Relaxed structures from a DFT study of Al on S's site in free-standing monolayer 2H-WS2

They can include metastable forms and reference structures, such as a clean host or a free molecule. Learned potentials proposed many of the starting structures, and made any amorphous part.

A slab (AlS71W36, charge +1), relaxed in rev-vdW-DF2:
108
Lattice="19.0394 0 0 -9.5197 16.4886 0 0 0 19" pbc="T T F"
S -0.003 1.83 7.2
S 3.18 1.847 7.302
S 15.872 1.855 7.309
S -1.606 4.567 7.308
S 1.603 4.578 7.302
S -7.953 15.562 7.308
S 7.956 15.566 7.309
S 6.348 1.841 7.369
S 9.521 1.838 7.38
S 12.696 1.841 7.368
S 4.768 4.585 7.366
S 7.936 4.584 7.385
S 11.106 4.584 7.385
S 14.275 4.585 7.368
S -3.18 7.324 7.37
S -0.001 7.331 7.352
S 3.182 7.324 7.369
S 6.351 7.329 7.385
S 9.521 7.329 7.39
S 12.691 7.329 7.385
S -4.764 10.074 7.382
S -1.589 10.076 7.372
S 1.59 10.075 7.371
S 4.766 10.075 7.38
S 7.936 10.074 7.385
S 11.106 10.074 7.386
S -6.354 12.821 7.371
S -3.175 12.822 7.372
S 0.001 12.825 7.372
S 3.177 12.823 7.371
S 6.356 12.823 7.368
S 9.522 12.818 7.368
S -4.758 15.57 7.352
S -1.586 15.576 7.371
S 1.588 15.577 7.371
S 4.761 15.573 7.351
W 0.005 0.076 8.833
W -1.518 2.714 8.833
W 1.523 2.711 8.807
W 3.14 0.015 8.89
W 6.336 0.006 8.938
W 9.521 0.003 8.95
W 12.705 0.006 8.937
W 15.902 0.02 8.89
W 14.303 2.75 8.932
W 4.74 2.752 8.93
W -3.163 5.478 8.934
W -0.003 5.459 8.89
W 3.167 5.477 8.93
W -1.586 8.234 8.939
W 1.587 8.232 8.938
W 0.001 10.989 8.946
W 3.176 10.992 8.95
W -4.769 13.746 8.94
W -1.589 13.743 8.946
W 1.591 13.743 8.945
W 4.771 13.748 8.938
W -7.944 13.758 8.934
W 7.946 13.76 8.932
W 7.93 2.75 8.956
W 11.114 2.749 8.955
W 6.345 5.495 8.957
W 9.521 5.497 8.965
W 12.698 5.495 8.958
W -4.757 8.24 8.957
W 4.759 8.24 8.956
W 7.934 8.245 8.965
W 11.108 8.245 8.965
W -6.349 10.997 8.957
W -3.175 10.992 8.951
W 6.351 10.998 8.956
W 9.521 10.997 8.958
S 3.075 1.829 10.456
S 6.322 1.833 10.516
S 9.522 1.831 10.529
S 12.721 1.831 10.517
S 15.964 1.834 10.458
S -1.539 4.499 10.463
S 1.535 4.496 10.456
S 4.745 4.571 10.518
S 7.929 4.577 10.536
S 11.114 4.576 10.536
S 14.298 4.569 10.519
S -3.159 7.308 10.519
S -0.001 7.286 10.494
S 3.161 7.306 10.516
S 6.342 7.326 10.536
S 9.521 7.329 10.542
S 12.7 7.325 10.537
S -4.758 10.077 10.53
S -1.584 10.067 10.52
S 1.586 10.065 10.518
S 4.76 10.079 10.529
S 7.934 10.084 10.536
S 11.107 10.084 10.537
S -6.357 12.847 10.519
S -3.18 12.832 10.52
S 0.001 12.825 10.52
S 3.183 12.833 10.518
S 6.36 12.849 10.517
S 9.519 12.846 10.519
S -4.796 15.593 10.494
S -1.596 15.577 10.518
S 1.599 15.577 10.518
S 4.8 15.596 10.493
S -7.979 15.655 10.463
S 7.984 15.656 10.458
Al 0.507 2.119 11.8

A slab (AlS71W36, net moment 3 μB), relaxed in rev-vdW-DF2:
108
Lattice="19.0394 0 0 -9.5197 16.4886 0 0 0 19" pbc="T T F"
S 0 1.832 7.691
S 3.188 1.831 7.705
S 6.35 1.834 7.748
S 12.689 1.834 7.748
S 15.852 1.831 7.706
S -1.594 4.594 7.705
S 1.593 4.593 7.705
S 4.764 4.582 7.746
S 14.276 4.582 7.747
S -3.177 7.331 7.748
S 0 7.333 7.743
S 3.177 7.331 7.748
S -6.346 12.82 7.748
S 6.346 12.82 7.748
S 9.52 12.82 7.747
S -7.925 15.56 7.706
S -4.756 15.57 7.743
S 4.756 15.57 7.743
S 7.925 15.56 7.706
S 9.52 1.833 7.756
S 7.934 4.581 7.757
S 11.105 4.581 7.757
S 6.348 7.329 7.757
S 9.52 7.328 7.76
S 12.692 7.329 7.757
S -4.761 10.076 7.756
S -1.588 10.078 7.752
S 1.588 10.078 7.751
S 4.761 10.076 7.756
S 7.933 10.075 7.757
S 11.106 10.075 7.757
S -3.172 12.823 7.752
S 0 12.824 7.754
S 3.172 12.823 7.752
S -1.585 15.572 7.752
S 1.585 15.573 7.752
W 0 0.008 9.252
W 3.158 0.009 9.297
W 6.345 0.002 9.322
W 9.52 0 9.329
W 12.695 0.002 9.322
W 15.882 0.009 9.297
W -1.58 2.745 9.252
W 1.58 2.744 9.252
W 4.752 2.746 9.313
W 7.931 2.748 9.33
W 11.109 2.748 9.33
W 14.287 2.746 9.313
W -3.167 5.491 9.313
W 0 5.478 9.296
W 3.167 5.491 9.313
W 6.345 5.495 9.329
W 9.52 5.496 9.334
W 12.694 5.495 9.329
W -4.759 8.243 9.331
W -1.587 8.242 9.322
W 1.587 8.242 9.322
W 4.758 8.242 9.331
W 7.933 8.245 9.334
W 11.107 8.245 9.334
W -6.347 10.995 9.331
W -3.173 10.992 9.329
W 0 10.991 9.328
W 3.173 10.992 9.329
W 6.347 10.994 9.33
W 9.52 10.994 9.329
W -7.935 13.749 9.313
W -4.762 13.741 9.322
W -1.588 13.741 9.328
W 1.588 13.741 9.328
W 4.762 13.741 9.322
W 7.935 13.748 9.313
S 3.129 1.83 10.873
S 6.333 1.832 10.898
S 9.52 1.831 10.905
S 12.706 1.832 10.898
S 15.911 1.83 10.873
S -1.562 4.542 10.873
S 1.562 4.542 10.873
S 4.749 4.574 10.893
S 7.93 4.579 10.907
S 11.11 4.578 10.907
S 14.29 4.574 10.893
S -3.166 7.317 10.898
S 0 7.308 10.885
S 3.166 7.317 10.898
S 6.343 7.326 10.907
S 9.52 7.328 10.91
S 12.696 7.326 10.907
S -4.759 10.077 10.905
S -1.586 10.072 10.902
S 1.586 10.071 10.902
S 4.759 10.077 10.905
S 7.933 10.08 10.907
S 11.106 10.08 10.907
S -6.353 12.836 10.898
S -3.177 12.828 10.902
S 0 12.824 10.903
S 3.177 12.828 10.902
S 6.352 12.836 10.898
S 9.52 12.837 10.893
S -7.954 15.613 10.873
S -4.778 15.583 10.885
S -1.591 15.574 10.902
S 1.591 15.574 10.902
S 4.778 15.583 10.885
S 7.954 15.612 10.873
Al 0.001 1.833 11.309

A slab (AlS71W36, charge -1, net moment 2 μB), relaxed in rev-vdW-DF2:
108
Lattice="19.0394 0 0 -9.5197 16.4886 0 0 0 19" pbc="T T F"
S 3.211 1.819 7.747
S 15.835 1.819 7.743
S 7.913 15.56 7.748
S 0.008 1.839 7.76
S 6.361 1.829 7.782
S 9.522 1.83 7.791
S 12.683 1.83 7.783
S -1.58 4.58 7.768
S 1.593 4.613 7.75
S 4.772 4.587 7.777
S 7.942 4.583 7.791
S 11.111 4.582 7.796
S 14.283 4.581 7.791
S -3.172 7.324 7.798
S -0.002 7.328 7.79
S 3.177 7.34 7.783
S 6.353 7.336 7.792
S 9.526 7.333 7.8
S 12.697 7.331 7.803
S -4.761 10.076 7.806
S -1.591 10.074 7.799
S 1.582 10.076 7.791
S 4.76 10.079 7.792
S 7.937 10.082 7.797
S 11.109 10.082 7.804
S -6.35 12.829 7.799
S -3.176 12.821 7.799
S -0.007 12.819 7.794
S 3.164 12.818 7.787
S 6.343 12.821 7.786
S 9.522 12.832 7.794
S -7.931 15.581 7.77
S -4.757 15.569 7.788
S -1.587 15.567 7.79
S 1.577 15.566 7.786
S 4.741 15.561 7.772
W 3.175 0.022 9.347
W 15.856 -0.002 9.334
W 18.993 0.017 9.314
W 4.77 2.748 9.343
W 17.428 2.698 9.309
W 1.629 2.761 9.298
W 0.016 5.482 9.348
W 3.178 5.501 9.344
W 6.349 -0.001 9.362
W 7.937 2.747 9.365
W 11.107 2.745 9.366
W 14.279 2.736 9.352
W -3.161 5.484 9.36
W 6.352 5.499 9.361
W 9.524 5.497 9.371
W 12.698 5.493 9.371
W -4.754 8.241 9.378
W -1.585 8.24 9.371
W 1.587 8.244 9.363
W 4.761 8.247 9.365
W 7.936 8.249 9.371
W 11.11 8.248 9.378
W -6.346 11 9.379
W -3.173 10.992 9.377
W -0.002 10.99 9.371
W 3.169 10.991 9.366
W 6.345 10.997 9.368
W 9.52 11.002 9.373
W -4.761 13.744 9.371
W -1.589 13.739 9.37
W 1.582 13.737 9.364
W 4.752 13.737 9.357
W -7.936 13.761 9.362
W 7.925 13.752 9.355
W -0.002 16.485 9.365
W 3.165 16.483 9.355
S 3.159 1.845 10.921
S 6.342 1.833 10.933
S 9.52 1.829 10.941
S 12.698 1.824 10.934
S 15.885 1.809 10.924
S -1.558 4.516 10.914
S 1.591 4.551 10.919
S 4.759 4.578 10.922
S 7.933 4.58 10.94
S 11.111 4.576 10.944
S 14.293 4.566 10.934
S -3.162 7.31 10.946
S 0.005 7.309 10.932
S 3.172 7.32 10.934
S 6.346 7.328 10.94
S 9.521 7.33 10.948
S -1.585 10.071 10.948
S 1.586 10.071 10.943
S 4.758 10.078 10.941
S 7.932 10.084 10.946
S -6.355 12.844 10.947
S -3.176 12.828 10.948
S -0.001 12.823 10.944
S 3.171 12.824 10.938
S 6.343 12.836 10.936
S 9.515 12.847 10.937
S -7.968 15.635 10.915
S -4.77 15.585 10.932
S -1.59 15.573 10.942
S 1.585 15.57 10.938
S 4.759 15.573 10.922
S 7.924 15.611 10.924
S 12.698 7.324 10.95
S -4.759 10.077 10.953
S 11.105 10.084 10.951
Al 0.063 1.891 11.257

A slab (AlS71W36, charge -2, net moment 1 μB), relaxed in rev-vdW-DF2:
108
Lattice="19.0394 0 0 -9.5197 16.4886 0 0 0 19" pbc="T T F"
S 0.001 1.831 7.818
S 3.199 1.813 7.789
S 6.355 1.827 7.819
S 9.52 1.829 7.827
S 12.686 1.827 7.818
S 15.843 1.813 7.789
S -1.582 4.611 7.789
S 1.582 4.61 7.789
S 4.76 4.58 7.817
S 7.933 4.578 7.828
S 11.106 4.578 7.827
S 14.28 4.58 7.816
S -3.172 7.337 7.818
S 0 7.342 7.812
S 3.173 7.337 7.818
S 6.345 7.329 7.827
S 9.52 7.328 7.83
S 12.695 7.33 7.827
S -4.757 10.078 7.826
S -1.585 10.083 7.822
S 1.586 10.083 7.822
S 4.757 10.078 7.826
S 7.931 10.077 7.827
S 11.109 10.078 7.827
S -6.338 12.821 7.819
S -3.167 12.822 7.823
S 0 12.825 7.825
S 3.167 12.822 7.822
S 6.338 12.821 7.818
S 9.52 12.825 7.817
S -7.905 15.562 7.79
S -4.748 15.566 7.813
S -1.581 15.568 7.823
S 1.582 15.568 7.823
S 4.748 15.566 7.812
S 7.904 15.561 7.789
W 1.611 2.76 9.347
W 17.432 2.762 9.347
W 9.518 16.462 9.348
W 4.76 2.738 9.381
W 7.933 2.743 9.401
W 11.107 2.743 9.4
W 14.28 2.738 9.38
W -3.165 5.501 9.38
W -0.001 5.504 9.377
W 3.164 5.5 9.381
W 6.343 5.494 9.397
W 9.52 5.494 9.402
W 12.697 5.494 9.396
W -4.755 8.246 9.4
W 4.755 8.246 9.4
W 7.931 8.245 9.402
W 11.108 8.246 9.402
W -1.585 8.252 9.393
W 1.585 8.252 9.393
W -6.342 10.995 9.4
W -3.17 10.994 9.401
W 0 10.995 9.4
W 3.17 10.994 9.401
W 6.343 10.995 9.4
W 9.52 10.997 9.396
W -7.924 13.746 9.381
W -4.752 13.739 9.394
W -1.584 13.739 9.401
W 1.584 13.739 9.4
W 4.753 13.739 9.393
W 7.925 13.746 9.381
W -6.34 16.486 9.378
W -3.168 16.483 9.394
W 0 16.484 9.401
W 3.168 16.483 9.393
W 6.341 16.485 9.377
S 3.141 1.83 10.955
S 6.337 1.827 10.969
S 9.521 1.829 10.975
S 12.704 1.828 10.968
S 15.9 1.831 10.953
S -1.568 4.553 10.954
S 1.568 4.553 10.953
S 4.745 4.572 10.957
S 7.928 4.577 10.974
S 11.111 4.577 10.973
S 14.294 4.572 10.956
S -3.164 7.322 10.968
S 0 7.324 10.962
S 3.164 7.321 10.968
S 6.342 7.326 10.973
S 9.52 7.328 10.976
S 12.698 7.326 10.973
S -4.757 10.078 10.975
S -1.585 10.076 10.975
S 1.585 10.077 10.975
S 4.757 10.078 10.975
S 7.933 10.082 10.973
S 11.106 10.082 10.973
S -6.347 12.836 10.968
S -3.172 12.826 10.975
S 0 12.824 10.977
S 3.173 12.826 10.975
S 6.348 12.835 10.968
S 9.52 12.842 10.957
S -7.948 15.603 10.953
S -4.764 15.575 10.963
S -1.587 15.571 10.976
S 1.588 15.571 10.975
S 4.764 15.575 10.962
S 7.947 15.601 10.954
Al 0.002 1.831 11.211
